Relaxed surfaces of KBiP2S6 (P21)

Miller indices refer to the conventional cell with roughly a = 6.6 Å, b = 7.4 Å, c = 9.9 Å, beta = 92.1°. A slab's termination, or an adsorbate's site, needn't be the most stable one. Unless it was free, the lattice is the bulk crystal's, which may come from another functional.

A (10-1) slab (4 Bi, 4 K, 8 P and 24 S atoms), relaxed in r2SCAN with the first 20 atoms held:
40
Lattice="7.5582 0 0 0 11.7695 0 0 0 25.2652" pbc="T T F"
S 0.795 4.151 10.254
P 3.903 2.715 10.361
P 6.001 8.415 10.606
S 1.567 9.573 10.593
K 0.041 0.732 10.912
Bi 1.852 6.755 10.894
S 4.49 4.513 11.174
S 3.266 1.303 11.571
S 5.353 10.01 11.626
S 6.858 7 11.845
S 3.079 8.364 13.421
S 1.574 5.355 13.639
S 7.045 2.292 13.694
S 0.711 10.851 14.091
K 3.82 2.863 14.353
Bi 5.631 8.61 14.371
S 5.346 5.791 14.673
P 2.222 6.949 14.659
P 0.124 0.879 14.905
S 4.574 11.213 15.011
S 3.108 4.802 7.811
S 7.038 10.46 8.044
S 1.529 1.76 8.05
S 0.725 7.26 8.461
K 3.778 11.065 8.756
Bi 5.565 5.007 8.882
S 5.374 2.199 9.05
P 2.216 3.339 8.992
P 0.119 9.061 9.25
S 4.56 7.612 9.381
S 0.781 7.752 15.884
P 3.898 6.304 16.015
S 1.595 1.396 16.215
P 5.995 0.256 16.273
Bi 1.786 10.357 16.383
K 7.557 4.299 16.509
S 4.504 8.104 16.804
S 5.308 1.835 17.215
S 3.259 4.905 17.221
S 6.887 10.562 17.455

A (101) slab (4 Bi, 4 K, 8 P and 24 S atoms), relaxed in r2SCAN with the first 16 atoms held:
40
Lattice="7.5582 0 0 0 12.1754 0 0 0 24.9477" pbc="T T F"
S 7.045 5.567 10.605
S 1.567 2.878 10.732
S 3.079 11.978 10.676
S 0.795 9.454 11.034
Bi 5.631 11.19 11.261
K 3.82 5.171 11.382
S 5.353 2.085 11.526
S 4.49 8.737 11.715
S 0.711 0.117 13.233
S 1.574 6.77 13.422
K 0.041 3.683 13.566
Bi 1.852 9.84 13.687
S 4.574 11.576 13.914
S 5.346 5.976 14.215
S 3.266 3.288 14.342
S 6.858 9.051 14.272
S 0.799 3.995 7.783
S 1.597 10.629 7.946
K 0.137 7.626 8.287
S 4.549 3.148 8.405
Bi 2.08 1.61 8.565
S 5.347 9.888 8.77
S 6.934 0.722 8.876
S 3.327 7.134 8.899
P 5.965 2.369 9.628
P 0.077 3.916 9.689
P 3.922 8.812 9.729
P 2.211 10.275 9.795
P 0.143 0.042 15.218
P 5.99 10.754 15.153
P 3.856 4.938 15.259
P 2.186 6.486 15.32
S 7.106 1.721 16.049
S 3.155 8.132 16.071
S 1.567 11.142 16.177
Bi 5.859 7.245 16.383
S 0.77 5.706 16.543
K 3.916 1.229 16.661
S 5.376 10.4 17.002
S 4.578 4.86 17.165

A (100) slab (4 Bi, 4 K, 8 P and 24 S atoms), relaxed in r2SCAN with the first 18 atoms held:
40
Lattice="7.5582 0 0 0 9.9319 0 0 0 29.6118" pbc="T T F"
S 5.346 2.006 12.069
S 3.079 4.835 12.5
P 2.222 2.967 12.716
K 0.041 9.665 12.785
Bi 5.631 4.497 13.422
P 3.903 1.679 13.457
S 3.266 9.761 13.651
S 0.795 2.921 14.185
S 0.711 6.501 14.464
S 4.49 2.697 15.148
S 4.574 6.277 15.427
S 7.045 9.369 15.961
Bi 1.852 4.701 16.19
P 0.124 7.519 16.155
K 3.82 9.465 16.827
P 6.001 6.231 16.896
S 6.858 4.363 17.112
S 1.567 7.192 17.543
S 0.774 6.698 7.815
S 4.472 6.433 8.813
S 6.977 9.586 9.165
P 0.004 7.741 9.397
Bi 2.018 5.275 9.755
P 5.921 6.411 10.24
K 3.853 9.601 10.22
S 6.865 4.612 10.5
S 1.447 7.53 10.897
S 1.597 2.199 10.987
S 5.362 7.208 12.007
S 1.583 1.99 17.605
S 5.376 6.999 18.625
S 5.227 1.668 18.715
S 3.086 4.586 19.112
P 2.142 2.787 19.372
K 0.074 9.529 19.392
Bi 5.797 3.923 19.857
P 3.783 1.457 20.214
S 3.198 9.544 20.447
S 0.693 2.765 20.799
S 4.554 2.5 21.797

A (001) slab (4 Bi, 4 K, 8 P and 24 S atoms), relaxed in r2SCAN:
40
Lattice="6.6887 0 0 0 7.5582 0 0 0 35.4621" pbc="T T F"
S 1.781 3.348 7.918
K 4.953 3.745 8.21
P 1.54 3.955 9.781
S 0.181 5.416 10.079
S 5.743 1.535 10.31
S 3.205 4.491 10.868
S 2.271 0.813 11.044
P 0.793 2.228 11.033
S 5.114 6.846 12.618
Bi 1.402 5.631 12.651
Bi 4.164 1.839 12.893
S 0.504 3.077 12.899
S 3.356 4.565 14.468
P 4.823 5.994 14.475
S 2.39 0.696 14.656
S 6.55 5.34 15.257
S 5.445 1.558 15.463
P 4.047 0.121 15.736
S 3.782 7.032 17.575
K 4.64 3.805 17.71
K 0.596 0.025 17.752
S 1.454 3.253 17.887
P 1.189 3.9 19.726
S 6.479 5.338 19.999
S 5.375 1.561 20.205
S 2.846 4.475 20.806
S 1.88 0.786 20.994
P 0.413 2.214 20.987
Bi 1.072 5.618 22.57
S 4.732 6.856 22.563
Bi 3.834 1.852 22.811
S 0.121 3.067 22.844
S 2.965 4.592 24.418
P 4.443 6.007 24.429
S 2.031 0.712 24.594
S 6.182 5.314 25.152
S 5.055 1.637 25.383
P 3.696 0.176 25.681
K 0.283 7.524 27.252
S 3.455 7.127 27.544
